Relaxed structures: amorphous Al68Si25B7 oxide

A learned potential made each cell by melting and quenching, and DFT then relaxed it at 0 K.

A cell of the glass, with its volume free (Al25B3O60Si9), relaxed in r2SCAN+rVV10:
97
Lattice="10.5809 0 0 0 10.5809 0 0 0 10.5809" pbc="T T T"
O 6.574 6.13 0.21
Al 4.647 10.386 0.281
O 0.867 1.42 0.646
Al 7.027 4.453 0.551
O 9.196 7.33 0.602
O 3.894 1.4 0.668
Al 5.419 2.221 0.996
O 4.517 7.574 1.08
Si 3.541 4.563 1.189
O 2.369 3.512 1.347
Al 2.353 1.813 1.391
O 1.012 7.864 1.611
O 9.746 9.713 1.638
O 5.002 3.94 1.749
Si 10.016 8.137 1.714
O 3.161 5.778 2.135
O 4.711 9.966 2.059
O 7.458 3.897 2.2
Al 2.116 7.034 2.588
Al 4.69 8.29 2.615
O 9.209 1.951 2.694
Al 9.165 0.259 2.762
O 5.682 1.876 2.823
O 2.722 1.097 3.003
Si 8.669 3.351 3.223
O 9.497 7.605 3.322
O 6.314 7.94 3.265
Al 4.655 0.55 3.437
Al 5.978 3.63 3.431
O 9.73 4.509 3.406
O 7.786 9.941 3.398
O 3.253 8.009 3.69
O 1.157 6.29 3.844
B 6.747 9.211 3.958
O 5.904 5.291 4.09
O 2.624 3.479 4.212
Al 10.02 5.956 4.325
Si 2.553 1.915 4.412
O 10.024 10.343 4.353
O 7.685 3.104 4.548
Al 6.84 6.707 4.535
O 5.539 9.856 4.491
Al 9.022 8.83 4.576
Al 1.921 4.941 4.714
O 3.971 1.295 5.006
O 1.205 1.548 5.211
O 7.362 8.585 5.218
O 8.42 6.142 5.286
O 3.273 5.833 5.432
O 5.405 3.449 5.485
Al 2.957 7.58 5.457
Si 0.15 0.447 5.662
O 0.513 5.035 5.788
Al 4.917 5.255 5.818
O 5.676 6.934 5.886
O 9.848 8.196 6.03
Al 5.59 8.713 5.992
Al 7.093 3.221 6.232
B 0.534 8.517 6.36
O 3.805 8.767 6.416
O 0.981 9.816 6.386
Al 4.627 2.117 6.497
O 1.45 7.497 6.53
O 9.569 1.071 6.603
O 3.122 2.822 7.149
Al 8.556 6.018 7.081
O 8.044 4.284 7.277
Al 0.994 5.803 7.316
O 6.259 2.044 7.35
O 3.949 0.762 7.622
O 4.865 4.889 7.567
O 5.877 9.352 7.581
B 3.006 1.766 7.986
Al 4.135 9.616 7.997
O 9.996 5.635 8.073
Si 9.21 0.764 8.191
O 2.399 5.686 8.251
O 7.894 7.153 8.338
O 8.272 10.095 8.344
Al 7.191 8.814 8.587
Al 9.258 3.934 8.735
Si 3.919 5.511 8.722
O 8.426 2.099 8.786
O 10.57 0.528 8.971
O 2.279 1.612 9.082
Al 6.684 1.854 9.116
O 0.173 3.165 9.139
O 4.662 6.952 9.061
Si 0.783 1.773 9.671
O 3.84 9.495 9.66
Al 8.234 6.54 10.04
O 8.474 4.761 10.101
O 3.905 4.8 10.196
O 6.52 8.53 10.161
O 6.286 3.148 10.269
O 6.102 0.754 10.389
Si 5.456 7.331 10.419

A cell of the glass, with its volume free (Al25B3O60Si9), relaxed in r2SCAN+rVV10:
97
Lattice="10.5893 0 0 0 10.5893 0 0 0 10.5893" pbc="T T T"
O 8.224 9.872 0.089
O 1.487 1.615 0.21
O 8.283 2.791 0.238
O 9.273 7.305 0.424
O 4.187 7.988 0.477
O 3.937 0.677 0.661
O 3.695 5.306 0.749
O 1.388 7.357 0.971
O 7.981 5.101 1.135
O 6.764 7.595 1.2
O 6.622 1.166 1.31
Al 3.002 6.942 1.395
Al 8.937 3.705 1.602
Al 1.309 2.542 1.65
Al 8.206 6.768 1.727
O 2.871 3.29 1.756
B 3.065 4.608 1.79
O 0.056 3.747 1.924
Al 5.278 8.21 1.865
Al 3.719 0.183 2.419
O 5.302 9.88 2.51
O 2.13 10.19 2.594
Si 6.638 0.31 2.705
O 2.577 5.502 2.715
O 3.915 7.612 2.847
O 7.862 9.933 2.982
O 0.687 1.741 3.14
O 8.894 7.466 3.125
O 8.647 3.498 3.351
O 10.37 9.735 3.491
Si 1.032 0.147 3.651
O 3.872 1.343 3.653
Si 8.967 8.957 3.713
Al 10.464 3.441 3.849
O 6.678 4.859 3.788
O 6.402 1.321 3.943
Al 3.202 6.521 4.064
B 7.627 3.974 4.227
B 5.397 4.786 4.388
O 4.879 3.532 4.516
O 0.131 5.038 4.503
Si 5.018 1.924 4.612
O 4.638 5.838 4.721
O 1.781 7.013 4.935
O 1.517 0.337 5.184
O 8.638 8.787 5.288
O 10.503 2.736 5.52
O 7.673 3.519 5.479
O 8.874 0.729 5.57
Si 0.656 6.056 5.606
Al 8.802 2.355 6.068
O 4.925 1.564 6.171
Al 1.174 1.68 6.188
Si 8.609 9.977 6.391
O 6.874 6.11 6.648
O 9.975 6.636 6.581
O 1.545 5.411 6.878
O 2.449 2.718 6.952
O 7.237 10.042 7.16
O 9.861 9.647 7.444
Al 4.152 2.378 7.466
Al 8.373 6.228 7.478
O 1.529 8.216 7.484
O 0.459 1.281 7.752
O 8.681 2.542 7.773
Al 6.166 5.106 7.824
O 4.963 3.858 7.943
Al 1.696 4.004 7.945
Al 10.362 7.959 7.927
O 4.35 10.093 7.912
Al 2.926 9.159 8.071
Al 2.122 6.557 8.237
Al 6.027 10.126 8.333
O 3.564 7.555 8.544
O 8.659 7.587 8.534
Si 10.004 2.297 8.603
O 7.751 4.896 8.722
O 0.301 3.591 8.886
Al 0.161 10.443 8.871
O 2.77 4.946 8.951
O 3.774 1.98 9.243
O 0.555 6.601 9.162
O 2.094 10.38 9.166
O 6.274 8.617 9.286
O 6.424 0.962 9.387
O 5.475 5.874 9.357
Al 4.972 7.527 9.568
O 9.68 1.09 9.679
Al 4.327 4.549 9.728
O 0.095 8.919 9.699
Al 7.922 8.338 10.031
Si 2.758 0.981 10.083
Al 7.284 4.222 10.284
Al 7.974 0.947 10.434
O 5.626 3.492 10.525
Si 0.224 7.515 10.502
Al 5.365 1.713 10.588

A cell of the glass, with its volume free (Al26B2O62Si10), relaxed in r2SCAN+rVV10:
100
Lattice="10.5478 0 0 0 10.5478 0 0 0 10.5478" pbc="T T T"
O 0.701 8.529 0.065
O 3.858 6.971 0.309
O 0.536 2.996 0.361
O 8.571 8.444 0.401
O 8.759 2.35 0.473
O 3.053 9.533 0.726
Si 1.458 9.787 0.738
O 10.099 0.095 0.809
O 3.583 1.892 0.893
Si 9.542 3.756 0.857
Si 6.386 4.139 0.942
Al 6.746 8.678 1.098
O 7.951 4.606 1.206
O 1.947 5.116 1.509
Al 3.744 5.686 1.523
Si 9.065 9.625 1.475
O 7.556 10.312 1.506
Al 7.629 1.539 1.729
O 6.253 2.702 1.728
O 5.388 5.101 1.683
O 6.942 7.119 1.948
Al 4.577 2.189 2.265
O 5.464 8.897 2.408
O 1.382 10.102 2.35
O 10.069 3.891 2.485
Al 8.083 5.897 2.473
Al 0.626 5.292 2.634
O 9.797 6.416 2.746
O 5.245 0.696 2.795
O 9.436 9.133 2.923
O 8.649 1.673 3.113
O 3.915 6.736 3.119
B 5.04 9.979 3.134
O 3.753 3.318 3.24
Al 5.673 7.302 3.315
B 1.461 9.541 3.555
O 7.392 4.932 3.707
O 1.3 8.083 3.716
Al 10.023 7.821 3.834
Al 9.83 2.647 3.905
O 1.668 5.362 4.086
O 1.141 2.589 4.258
Al 2.516 3.762 4.324
Al 2.564 6.929 4.258
O 4.463 9.631 4.336
O 6.896 7.579 4.518
O 1.6 10.215 4.678
Si 6.7 4.835 5.148
O 5.272 5.636 5.242
Al 1.672 1.241 5.36
O 9.387 7.483 5.361
O 9.101 2.805 5.491
O 6.347 3.266 5.473
O 3.466 1.343 5.639
Si 4.514 -0.001 5.694
O 5.84 0.968 5.791
Si 7.846 7.201 5.806
O 3.407 3.921 5.877
Al 7.613 1.787 5.957
O 2.923 7.038 5.997
Al 4.765 2.61 6.103
O 7.675 5.602 6.19
O 8.629 0.273 6.379
Al 3.955 5.576 6.368
O 0.543 1.498 6.597
O 4.007 9.562 6.807
O 7.388 8.053 7.06
Al 2.617 8.582 7.164
Al 9.754 2.659 7.27
O 1.153 9.445 7.338
Al 7.872 9.636 7.445
Al 10.377 0.052 7.475
O 7.889 2.524 7.618
O 5.141 2.727 7.87
O 10.235 4.211 7.902
O 6.422 10.353 8.035
O 4.107 5.351 8.095
O 9.28 9.518 8.506
O 10.001 1.441 8.647
O 9.984 6.84 8.643
O 3.148 7.877 8.707
Al 6.684 2.507 8.815
Al 4.344 3.817 9.021
Si 10.475 5.371 8.952
O 2.784 2.723 9.233
O 4.074 0.309 9.272
O 1.561 5.355 9.32
Si 5.692 0.012 9.398
Al 3.16 6.205 9.368
Al 9.834 8.27 9.579
O 6.123 3.887 9.876
Si 3.05 1.319 10.056
O 6.43 1.269 10.077
Al 3.899 8.565 10.186
O 1.556 0.626 10.254
Al 10.366 1.472 10.297
O 5.655 9.118 10.258
O 3.646 4.626 10.448
Al 1.972 3.995 10.525
O 9.854 5.042 10.456

A cell of the glass, with its volume free (Al25B3O60Si9), relaxed in r2SCAN+rVV10:
97
Lattice="10.2393 0 0 0 10.2393 0 0 0 10.2393" pbc="T T T"
Al 3.805 1.402 0.07
O 1.024 7.643 0.132
O 3.255 4.696 0.252
O 5.613 1.595 0.451
O 8.374 2.485 0.571
O 5.649 5.033 0.575
O 4.324 7.965 0.697
Si 0.138 8.776 0.875
O 0.66 4.28 0.96
B 4.429 4.665 1.022
Al 10.165 6.02 0.952
Al 9.07 0.941 1.089
O 2.671 1.992 1.319
O 3.922 10.175 1.344
O 9.042 7.998 1.41
B 4.643 8.966 1.492
Al 2.279 3.703 1.573
O 8.703 5.16 1.641
Al 9.453 3.44 1.698
O 7.732 0.184 1.972
Al 5.95 0.746 2.014
O 0.06 1.773 1.993
O 1.027 9.288 2.114
O 4.113 4.074 2.19
O 5.79 9.173 2.219
Al 7.574 8.545 2.42
O 6.901 6.9 2.511
Si 7.416 5.407 2.645
O 0.765 6.491 2.58
Al 3.098 0.817 2.712
O 6.733 3.934 2.7
O 4.739 1.65 3.015
O 1.716 3.952 3.261
Al 1.673 8.096 3.269
O 9.191 3.279 3.518
Al 5.216 3.361 3.49
O 3.138 9.202 3.528
Si 1.376 5.432 3.735
Al 0.089 1.912 3.779
O 2.757 6.397 3.815
O 1.925 1.336 4.037
O 9.323 0.592 4.314
O 7.74 5.42 4.325
O 4.971 7.446 4.447
O 8.01 8.528 4.362
O 4.858 4.744 4.497
Al 7.82 3.574 4.608
O 6.349 2.547 4.748
Si 4.082 6.069 4.802
O 0.876 8.206 4.843
Si 4.21 8.889 4.765
O 5.249 10.074 4.791
O 0.59 5.465 5.115
Al 7.316 6.962 5.141
Si 8.72 9.783 5.331
Si 2.07 1.765 5.627
Al 6.019 1.113 5.671
O 0.613 2.521 5.697
Al 0.14 6.923 5.907
O 3.33 8.7 6.103
O 7.426 0.102 6.209
O 3.409 2.436 6.16
O 8.393 3.076 6.168
O 3.585 6.107 6.303
O 8.709 6.818 6.34
Al 1.525 9.048 6.342
O 9.814 9.546 6.543
O 6.284 6.989 6.603
O 2.049 0.514 6.707
Si 9.709 2.703 6.951
O 5.331 0.884 7.289
O 0.958 7.62 7.317
Al 4.576 7.026 7.435
Al 3.63 1.269 7.616
Al 7.687 7.119 7.761
O 9.823 1.47 7.936
O 10.016 3.95 7.917
Al 6.531 9.843 7.899
O 8.009 8.743 8.24
O 5.356 8.558 8.313
Al 9.094 10.178 8.318
O 1.827 5.075 8.354
O 4.828 5.373 8.384
B 0.46 4.836 8.586
O 3.163 7.41 8.613
Al 3.394 4.353 8.727
O 6.611 3.554 8.826
Al 1.513 6.899 8.8
O 7.499 0.715 8.929
O 3.551 2.597 8.874
O 3.439 0.138 9.078
O 7.319 6.118 9.09
Si 6.193 5.023 9.254
O 10.152 5.875 9.304
Al 3.965 8.717 9.378
Al 7.007 2.177 9.726
O 9.842 10.016 10.142

A cell of the glass, with its volume free (Al25B3O60Si9), relaxed in r2SCAN+rVV10:
97
Lattice="10.3198 0 0 0 10.3198 0 0 0 10.3198" pbc="T T T"
Al 4.975 0.619 0.011
O 9.06 9.888 0.059
O 6.375 9.709 0.177
O 3.091 7.437 0.308
O 1.033 0.104 0.751
Al 0.947 1.876 0.79
Al 2.258 8.967 0.861
O 3.309 5.024 0.975
O 3.655 10.155 0.972
Si 7.824 10.033 1.057
O 9.937 2.911 1.292
Al 3.886 3.409 1.47
O 0.977 6.174 1.465
O 9.12 7.044 1.643
O 7.611 1.105 1.728
O 4.942 1.872 1.741
O 2.408 2.284 1.766
Al 2.666 6.496 1.851
O 7.781 8.922 2.209
Al 3.454 0.972 2.313
B 8.043 7.595 2.305
O 2.649 8.244 2.475
Al 6.555 2.168 2.555
O 7.572 3.545 2.604
Si 9.161 3.383 2.682
Si 10.16 6.268 2.654
O 4.546 4.04 3.017
O 9.794 4.795 3.13
O 7.411 6.833 3.197
O 2.539 5.77 3.601
Al 3.781 8.662 3.746
O 0.279 7.2 3.846
O 3.556 0.279 3.888
O 9.488 2.323 3.913
O 4.736 6.67 3.917
Si 4.029 5.192 4.022
O 5.469 9.111 4.012
O 6.305 1.511 4.225
Al 6.225 7.535 4.191
O 0.793 0.345 4.431
Si 0.394 1.832 4.858
O 1.548 2.935 4.868
Al 4.921 0.532 5.041
Al 1.528 6.944 5.006
O 2.729 8.296 5.086
B 7.232 1.425 5.308
O 3.941 4.461 5.513
Al 1.534 9.565 5.522
O 6.44 5.031 5.616
O 7.541 0.216 5.781
O 6.83 7.577 5.87
O 7.486 2.613 5.984
O 8.93 5.967 5.962
Al 5.623 3.568 6.102
Al 2.289 3.932 6.069
O 1.47 5.553 6.139
O 4.708 1.979 6.16
O 0.602 8.265 6.265
Si 7.398 6.063 6.397
O 10.183 1.719 6.51
O 5.033 9.717 6.466
Al 6.76 9.21 6.603
O 2.264 0.217 6.831
Al 10.249 5.727 7.029
Al 8.876 2.828 7.081
O 2.442 2.835 7.478
O 9.998 4.09 7.602
Al 3.701 9.676 7.633
Al 1.171 1.343 7.846
O 5.574 3.433 7.904
Al 4.087 2.323 8.019
O 7.252 5.912 7.981
Al 0.853 8.409 8.013
O 2.641 8.317 8.104
O 7.419 8.98 8.169
O 0.134 6.836 8.386
O 3.593 5.566 8.621
O 8.195 2.907 8.717
O 0.461 10.053 8.659
O 4.003 0.679 8.775
O 5.004 8.326 8.767
Al 3.664 7.234 9.019
Si 6.619 3.138 9.182
O 0.645 2.214 9.376
Al 10.019 3.779 9.436
Si 6.512 8.46 9.372
O 6.092 1.769 9.728
Si 2.889 4.623 9.71
O 1.273 4.786 9.665
Al 7.497 5.704 9.694
O 3.624 3.154 9.824
O 9.171 5.255 10.045
B 0.114 9.715 10.094
O 6.519 4.361 10.204
Al 0.204 6.467 10.158
O 6.985 7.247 10.285
O 0.701 8.328 10.259
